Relaxed surfaces of Ca2RhCu3 (R-3m)

Miller indices refer to the conventional cell with roughly a = 5.2 Å, c = 13.5 Å. A slab's termination, or an adsorbate's site, needn't be the most stable one. Unless it was free, the lattice is the bulk crystal's, which may come from another functional.

A (10-11) slab with H added as an adsorbate (Ca16Cu24HRh8), relaxed in RPBE with the first 26 atoms held:
49
Lattice="-10.5317 0 0 -5.2658 -9.5423 0 0 0 23.6654" pbc="T T F"
Cu -7.899 -3.243 6.48
Cu -2.633 -3.243 6.48
Ca -10.532 -4.873 6.693
Ca -5.266 -4.873 6.693
Ca -7.899 -0.081 6.763
Ca -2.633 -0.081 6.763
Cu -14.479 -7.215 8.423
Cu -11.85 -7.215 8.423
Cu -9.213 -7.215 8.423
Cu -6.584 -7.215 8.423
Rh -13.165 -4.858 8.429
Rh -7.899 -4.858 8.429
Cu -11.828 -2.398 8.42
Cu -9.236 -2.398 8.42
Cu -6.562 -2.398 8.42
Cu -3.97 -2.398 8.42
Rh -10.532 -0.012 8.505
Rh -5.266 -0.012 8.505
Ca -10.532 -4.813 10.009
Ca -5.266 -4.813 10.009
Ca -7.899 -0.038 10.034
Ca -2.633 -0.038 10.034
Cu -13.165 -6.416 10.587
Cu -7.899 -6.416 10.587
Cu -10.532 -1.674 10.579
Cu -5.266 -1.674 10.579
Ca -10.532 -8.055 11.125
Ca -5.266 -8.059 11.141
Ca -7.899 -3.272 11.166
Ca -2.633 -3.272 11.166
Rh -13.145 -8.074 12.639
Rh -7.918 -8.074 12.639
Cu -11.863 -5.686 12.745
Cu -9.2 -5.686 12.745
Cu -6.613 -5.669 12.701
Cu -3.919 -5.669 12.701
Cu -9.213 -0.87 12.748
Cu -6.57 -0.889 12.742
Cu -3.961 -0.889 12.742
Cu -1.319 -0.87 12.748
Rh -5.266 -3.274 12.818
Rh -10.532 -3.215 12.75
Ca -10.532 -8.019 14.39
Ca -5.266 -7.922 14.451
Ca -7.856 -3.21 14.483
Ca -2.676 -3.21 14.483
Cu -5.266 -4.986 14.707
Cu -10.532 -4.831 14.686
H -5.266 -6.084 15.882

A (10-11) slab with H added as an adsorbate (Ca16Cu24HRh8), relaxed in RPBE with the first 26 atoms held:
49
Lattice="-10.5317 0 0 -5.2658 -9.5423 0 0 0 23.6654" pbc="T T F"
Cu -7.899 -3.243 6.48
Cu -2.633 -3.243 6.48
Ca -10.532 -4.873 6.693
Ca -5.266 -4.873 6.693
Ca -7.899 -0.081 6.763
Ca -2.633 -0.081 6.763
Cu -14.479 -7.215 8.423
Cu -11.85 -7.215 8.423
Cu -9.213 -7.215 8.423
Cu -6.584 -7.215 8.423
Rh -13.165 -4.858 8.429
Rh -7.899 -4.858 8.429
Cu -11.828 -2.398 8.42
Cu -9.236 -2.398 8.42
Cu -6.562 -2.398 8.42
Cu -3.97 -2.398 8.42
Rh -10.532 -0.012 8.505
Rh -5.266 -0.012 8.505
Ca -10.532 -4.813 10.009
Ca -5.266 -4.813 10.009
Ca -7.899 -0.038 10.034
Ca -2.633 -0.038 10.034
Cu -13.165 -6.416 10.587
Cu -7.899 -6.416 10.587
Cu -10.532 -1.674 10.579
Cu -5.266 -1.674 10.579
Ca -10.528 -8.054 11.135
Ca -5.269 -8.054 11.135
Ca -7.899 -3.28 11.156
Ca -2.633 -3.286 11.155
Rh -13.165 -8.078 12.662
Rh -7.899 -8.069 12.713
Cu -11.864 -5.693 12.733
Cu -9.195 -5.698 12.723
Cu -6.603 -5.698 12.723
Cu -3.934 -5.693 12.733
Rh -10.538 -3.236 12.736
Rh -5.259 -3.236 12.736
Cu -9.21 -0.879 12.743
Cu -6.587 -0.879 12.743
Cu -3.987 -0.915 12.788
Cu -1.278 -0.915 12.788
H -7.899 -9.517 13.635
Ca -10.668 -7.993 14.415
Ca -5.13 -7.993 14.415
Ca -2.633 -3.333 14.489
Ca -7.899 -3.198 14.472
Cu -10.508 -4.858 14.67
Cu -5.289 -4.858 14.67

A (10-11) slab with H added as an adsorbate (Ca16Cu24HRh8), relaxed in RPBE with the first 26 atoms held:
49
Lattice="-10.5317 0 0 -5.2658 -9.5423 0 0 0 23.6654" pbc="T T F"
Cu -7.899 -3.243 6.48
Cu -2.633 -3.243 6.48
Ca -10.532 -4.873 6.693
Ca -5.266 -4.873 6.693
Ca -7.899 -0.081 6.763
Ca -2.633 -0.081 6.763
Cu -14.479 -7.215 8.423
Cu -11.85 -7.215 8.423
Cu -9.213 -7.215 8.423
Cu -6.584 -7.215 8.423
Rh -13.165 -4.858 8.429
Rh -7.899 -4.858 8.429
Cu -11.828 -2.398 8.42
Cu -9.236 -2.398 8.42
Cu -6.562 -2.398 8.42
Cu -3.97 -2.398 8.42
Rh -10.532 -0.012 8.505
Rh -5.266 -0.012 8.505
Ca -10.532 -4.813 10.009
Ca -5.266 -4.813 10.009
Ca -7.899 -0.038 10.034
Ca -2.633 -0.038 10.034
Cu -13.165 -6.416 10.587
Cu -7.899 -6.416 10.587
Cu -10.532 -1.674 10.579
Cu -5.266 -1.674 10.579
Ca -10.536 -8.053 11.125
Ca -5.265 -8.053 11.134
Ca -7.895 -3.277 11.154
Ca -2.631 -3.281 11.155
Rh -13.161 -8.078 12.662
Rh -7.861 -8.068 12.737
Cu -11.861 -5.697 12.733
Cu -9.188 -5.706 12.712
Cu -6.589 -5.679 12.731
Cu -3.928 -5.691 12.739
Rh -10.533 -3.239 12.729
Rh -5.25 -3.227 12.741
Cu -9.195 -0.884 12.742
Cu -6.576 -0.871 12.744
Cu -3.971 -0.892 12.746
Cu -1.271 -0.921 12.8
H -7.403 -9.296 13.815
Ca -10.589 -7.995 14.403
Ca -5.165 -7.992 14.412
Ca -2.621 -3.308 14.483
Ca -7.901 -3.202 14.469
Cu -10.504 -4.861 14.663
Cu -5.277 -4.843 14.681

A (10-11) slab with CO added as an adsorbate (CCa16Cu24ORh8), relaxed in RPBE with the first 26 atoms held:
50
Lattice="-10.5317 0 0 -5.2658 -9.5423 0 0 0 23.6654" pbc="T T F"
Cu -7.899 -3.243 6.48
Cu -2.633 -3.243 6.48
Ca -10.532 -4.873 6.693
Ca -5.266 -4.873 6.693
Ca -7.899 -0.081 6.763
Ca -2.633 -0.081 6.763
Cu -14.479 -7.215 8.423
Cu -11.85 -7.215 8.423
Cu -9.213 -7.215 8.423
Cu -6.584 -7.215 8.423
Rh -13.165 -4.858 8.429
Rh -7.899 -4.858 8.429
Cu -11.828 -2.398 8.42
Cu -9.236 -2.398 8.42
Cu -6.562 -2.398 8.42
Cu -3.97 -2.398 8.42
Rh -10.532 -0.012 8.505
Rh -5.266 -0.012 8.505
Ca -10.532 -4.813 10.009
Ca -5.266 -4.813 10.009
Ca -7.899 -0.038 10.034
Ca -2.633 -0.038 10.034
Cu -13.165 -6.416 10.587
Cu -7.899 -6.416 10.587
Cu -10.532 -1.674 10.579
Cu -5.266 -1.674 10.579
Ca -5.251 -8.037 11.123
Ca -2.638 -3.263 11.147
Ca -10.527 -8.035 11.206
Ca -7.903 -3.274 11.158
Rh -13.213 -8.06 12.664
Cu -11.888 -5.65 12.737
Cu -3.938 -5.659 12.742
Cu -6.585 -5.631 12.746
Rh -10.545 -3.211 12.725
Rh -5.267 -3.2 12.729
Cu -9.225 -0.858 12.746
Cu -6.599 -0.859 12.74
Cu -3.966 -0.874 12.714
Cu -1.303 -0.87 12.717
Cu -9.227 -5.639 12.773
Rh -7.896 -7.977 12.957
Ca -5.155 -7.944 14.438
Ca -7.904 -3.154 14.476
Ca -2.655 -3.213 14.477
Ca -11.013 -7.928 14.575
C -8.28 -8.304 14.708
Cu -10.584 -4.761 14.702
Cu -5.258 -4.78 14.697
O -8.851 -8.474 15.767

A (10-11) slab with CO added as an adsorbate (CCa16Cu24ORh8), relaxed in RPBE with the first 26 atoms held:
50
Lattice="-10.5317 0 0 -5.2658 -9.5423 0 0 0 23.6654" pbc="T T F"
Cu -7.899 -3.243 6.48
Cu -2.633 -3.243 6.48
Ca -10.532 -4.873 6.693
Ca -5.266 -4.873 6.693
Ca -7.899 -0.081 6.763
Ca -2.633 -0.081 6.763
Cu -14.479 -7.215 8.423
Cu -11.85 -7.215 8.423
Cu -9.213 -7.215 8.423
Cu -6.584 -7.215 8.423
Rh -13.165 -4.858 8.429
Rh -7.899 -4.858 8.429
Cu -11.828 -2.398 8.42
Cu -9.236 -2.398 8.42
Cu -6.562 -2.398 8.42
Cu -3.97 -2.398 8.42
Rh -10.532 -0.012 8.505
Rh -5.266 -0.012 8.505
Ca -10.532 -4.813 10.009
Ca -5.266 -4.813 10.009
Ca -7.899 -0.038 10.034
Ca -2.633 -0.038 10.034
Cu -13.165 -6.416 10.587
Cu -7.899 -6.416 10.587
Cu -10.532 -1.674 10.579
Cu -5.266 -1.674 10.579
Ca -10.526 -8.035 11.149
Ca -5.271 -8.035 11.149
Ca -7.899 -3.264 11.152
Ca -2.633 -3.275 11.159
Rh -7.899 -8.056 12.669
Cu -9.19 -5.65 12.736
Cu -6.608 -5.65 12.736
Rh -10.523 -3.205 12.729
Rh -5.275 -3.205 12.729
Cu -9.243 -0.874 12.711
Cu -6.554 -0.874 12.711
Cu -3.943 -0.857 12.743
Cu -1.322 -0.857 12.743
Cu -11.847 -5.652 12.763
Cu -3.951 -5.652 12.763
Rh -13.165 -7.998 12.973
Ca -10.264 -7.923 14.467
Ca -5.534 -7.923 14.467
Ca -7.899 -3.191 14.493
Ca -2.633 -3.174 14.475
C -13.165 -8.64 14.688
Cu -10.505 -4.781 14.696
Cu -5.292 -4.781 14.696
O -13.165 -9.067 15.813

A (10-11) slab with CO added as an adsorbate (CCa16Cu24ORh8), relaxed in RPBE with the first 26 atoms held:
50
Lattice="-10.5317 0 0 -5.2658 -9.5423 0 0 0 23.6654" pbc="T T F"
Cu -7.899 -3.243 6.48
Cu -2.633 -3.243 6.48
Ca -10.532 -4.873 6.693
Ca -5.266 -4.873 6.693
Ca -7.899 -0.081 6.763
Ca -2.633 -0.081 6.763
Cu -14.479 -7.215 8.423
Cu -11.85 -7.215 8.423
Cu -9.213 -7.215 8.423
Cu -6.584 -7.215 8.423
Rh -13.165 -4.858 8.429
Rh -7.899 -4.858 8.429
Cu -11.828 -2.398 8.42
Cu -9.236 -2.398 8.42
Cu -6.562 -2.398 8.42
Cu -3.97 -2.398 8.42
Rh -10.532 -0.012 8.505
Rh -5.266 -0.012 8.505
Ca -10.532 -4.813 10.009
Ca -5.266 -4.813 10.009
Ca -7.899 -0.038 10.034
Ca -2.633 -0.038 10.034
Cu -13.165 -6.416 10.587
Cu -7.899 -6.416 10.587
Cu -10.532 -1.674 10.579
Cu -5.266 -1.674 10.579
Ca -10.549 -8.034 11.142
Ca -5.249 -8.034 11.142
Ca -7.899 -3.291 11.155
Ca -2.633 -3.295 11.19
Rh -13.164 -8.066 12.669
Cu -11.873 -5.67 12.74
Cu -3.924 -5.669 12.74
Rh -10.524 -3.23 12.715
Rh -5.273 -3.23 12.715
Cu -9.19 -0.878 12.739
Cu -6.608 -0.878 12.738
Cu -4.034 -0.91 12.726
Cu -1.231 -0.91 12.726
Cu -9.204 -5.73 12.776
Cu -6.594 -5.73 12.775
Rh -7.898 -8.093 12.921
C -2.633 -0.021 14.105
Ca -10.755 -7.956 14.456
Ca -5.042 -7.955 14.456
Ca -7.898 -3.246 14.465
Ca -2.633 -3.006 14.598
Cu -10.566 -4.803 14.678
Cu -5.232 -4.803 14.678
O -2.634 -0.608 15.219
